Relaxed structures from a DFT study of gaseous TiF4(OH2); name: aquatetrafluorotitanium

They can include metastable forms and fragments. An ion may have rearranged or come apart. Learned potentials proposed many of the starting structures.

The neutral form of TiF4(OH2) (4 F, 2 H, 1 O and 1 Ti atoms, singlet), relaxed in ωB97X-D3(BJ):
8
pbc="F F F"
Ti 0.534 -0.648 0.195
F 1.458 -2.131 0.307
F -1.093 -1.293 0.461
F 1.217 0.273 1.519
F 1.009 -0.133 -1.432
O -0.767 1.235 -0.1
H -1.707 1.061 0.017
H -0.649 1.636 -0.968

The cation of TiF4(OH2) (4 F, 2 H, 1 O and 1 Ti atoms, charge +1, doublet), relaxed in ωB97X-D3(BJ):
8
pbc="F F F"
Ti 0.779 -1.172 -0.654
F 1.989 -0.614 -1.729
F 1.448 -2.072 0.639
F -0.081 0.345 0.092
F -0.427 -2.065 -1.477
O -1.481 1.768 1.346
H -0.783 1.092 0.711
H -1.444 2.719 1.072

The anion of TiF4(OH2) (4 F, 2 H, 1 O and 1 Ti atoms, charge -1, doublet), relaxed in ωB97X-D3(BJ):
8
pbc="F F F"
Ti 0.895 -0.767 0.458
F 1.175 -2.564 0.101
F -0.941 -0.672 0.839
F 2.229 -0.326 1.667
F 1 0.59 -0.837
O -1.739 1.502 -0.887
H -1.824 0.784 -0.244
H -0.795 1.454 -1.097

The neutral form of TiF3(OH2) (3 F, 2 H, 1 O and 1 Ti atoms, doublet), relaxed in ωB97X-D3(BJ):
7
pbc="F F F"
Ti -0.697 -0.049 -0.64
F -0.313 -1.584 -1.494
F -2.339 0.461 -0.131
F 0.439 1.348 -1.101
O 0.616 -0.03 1.026
H 0.982 -0.749 1.548
H 1.311 0.603 0.791

The cation of TiF3(OH2) (3 F, 2 H, 1 O and 1 Ti atoms, charge +1, singlet), relaxed in ωB97X-D3(BJ):
7
pbc="F F F"
Ti -0.345 0.284 -0.707
F -0.371 -1.143 -1.646
F -1.897 0.891 -0.342
F 0.689 1.499 -1.312
O 0.483 -0.379 1.019
H 0.708 -1.308 1.197
H 0.733 0.156 1.79

The anion of TiF3(OH2) (3 F, 2 H, 1 O and 1 Ti atoms, charge -1, triplet), relaxed in ωB97X-D3(BJ):
7
pbc="F F F"
Ti -1.257 0.272 -0.688
F -0.571 -1.408 -0.062
F -2.881 0.628 -1.547
F 0.138 1.499 -0.208
O 1.877 -0.407 1.033
H 1.17 -1.018 0.772
H 1.524 0.433 0.7
